Relaxed structures: I41/amd Sn(110) on I4/mmm Pa(110)

4 cells of Sn(110) on 6 of Pa(110), with [001] along [1-1-1]; the film is strained by +0.4% and +0.0% in the plane and +0.0% along its normal. The learned potential PET-MAD placed the film on the substrate, for up to three pairs of terminations. DFT then relaxed up to 6 Å on each side of the interface, with the rest of the substrate held and the rest of the film rigid, and the same atoms of each slab alone.

The interface (Pa30Sn24), relaxed in r2SCAN+rVV10:
54
Lattice="-1.5902 2.7655 0 -14.3114 -8.2966 0 0 0 38.4" pbc="T T F"
Pa -12.72 -5.532 7.14
Pa -11.13 -2.767 7.14
Pa -7.95 -2.767 7.14
Pa -6.359 -0.001 7.14
Pa -3.179 -0.001 7.14
Pa -1.589 2.764 7.14
Pa -14.31 -5.536 9.903
Pa -11.13 -5.536 9.903
Pa -9.54 -2.771 9.903
Pa -6.36 -2.771 9.903
Pa -4.769 -0.005 9.903
Pa -1.589 -0.005 9.903
Pa -12.721 -5.531 12.665
Pa -9.541 -5.531 12.665
Pa -7.951 -2.765 12.665
Pa -4.77 -2.766 12.665
Pa -3.18 0 12.665
Pa 0 0 12.665
Pa -11.132 -5.551 15.44
Pa -14.301 -5.533 15.434
Pa -9.528 -2.821 15.401
Pa -6.366 -2.713 15.404
Pa -4.757 -0.012 15.438
Pa -1.591 -0.018 15.433
Pa -7.964 -2.742 18.023
Pa -15.88 -5.552 18.106
Pa -11.033 -2.759 18.213
Pa -12.699 -5.529 18.315
Pa -4.843 -2.757 18.252
Pa -3.142 -0.041 18.289
Sn -7.165 -4.069 20.762
Sn -15.026 -6.932 20.863
Sn -4.817 0.686 20.946
Sn -12.466 -3.625 20.965
Sn -5.388 -2.835 22.846
Sn -10.428 -2.626 22.899
Sn -13.024 -6.41 23.021
Sn -2.721 0.856 23.02
Sn -11.321 -4.931 25.01
Sn -8.58 -1.476 25.029
Sn -4.2 -0.869 25.007
Sn -15.725 -5.631 25.059
Sn -13.566 -5.182 27.085
Sn -9.193 -4.491 27.085
Sn -6.41 -1.034 27.085
Sn -2.037 -0.343 27.085
Sn -14.949 -6.913 29.216
Sn -12.166 -3.456 29.216
Sn -7.793 -2.764 29.216
Sn -5.011 0.692 29.216
Sn -12.766 -6.554 31.203
Sn -9.983 -3.097 31.203
Sn -5.61 -2.405 31.203
Sn -2.827 1.051 31.203

The slab of I4/mmm Pa(110) alone (Pa30), relaxed in r2SCAN+rVV10:
30
Lattice="-1.5902 2.7655 0 -14.3114 -8.2966 0 0 0 25.6" pbc="T T F"
Pa -12.72 -5.532 7.131
Pa -11.13 -2.767 7.131
Pa -7.95 -2.767 7.131
Pa -6.359 -0.001 7.131
Pa -3.179 -0.001 7.131
Pa -1.589 2.764 7.131
Pa -14.31 -5.536 9.894
Pa -11.13 -5.536 9.894
Pa -9.54 -2.771 9.894
Pa -6.36 -2.771 9.894
Pa -4.769 -0.005 9.894
Pa -1.589 -0.005 9.894
Pa -12.721 -5.531 12.656
Pa -9.541 -5.531 12.656
Pa -7.951 -2.765 12.656
Pa -4.77 -2.766 12.656
Pa -3.18 0 12.656
Pa 0 0 12.656
Pa -14.301 -5.558 15.416
Pa -11.117 -5.544 15.421
Pa -9.529 -2.794 15.417
Pa -6.346 -2.779 15.422
Pa -4.759 -0.027 15.417
Pa -1.577 -0.012 15.42
Pa -15.884 -5.545 18.099
Pa -12.697 -5.542 18.102
Pa -11.113 -2.778 18.099
Pa -7.925 -2.777 18.102
Pa -6.341 -0.014 18.097
Pa -3.156 -0.011 18.103

The strained slab of I41/amd Sn(110) alone (Sn24), relaxed in r2SCAN+rVV10:
24
Lattice="-1.5902 2.7655 0 -14.3114 -8.2966 0 0 0 24" pbc="T T F"
Sn -14.422 -6.985 6.853
Sn -11.641 -3.527 6.854
Sn -7.271 -2.832 6.852
Sn -4.486 0.623 6.853
Sn -12.459 -5.914 8.811
Sn -9.68 -2.452 8.811
Sn -5.303 -1.765 8.811
Sn -2.518 1.689 8.81
Sn -15.103 -5.327 10.932
Sn -10.728 -4.64 10.933
Sn -7.948 -1.178 10.933
Sn -3.576 -0.483 10.933
Sn -13.041 -4.506 13.003
Sn -8.668 -3.815 13.003
Sn -5.886 -0.358 13.003
Sn -1.513 0.334 13.003
Sn -14.425 -6.237 15.134
Sn -10.052 -5.545 15.134
Sn -7.269 -2.088 15.134
Sn -2.896 -1.397 15.134
Sn -12.241 -5.878 17.121
Sn -9.459 -2.421 17.121
Sn -5.086 -1.729 17.121
Sn -2.303 1.728 17.121
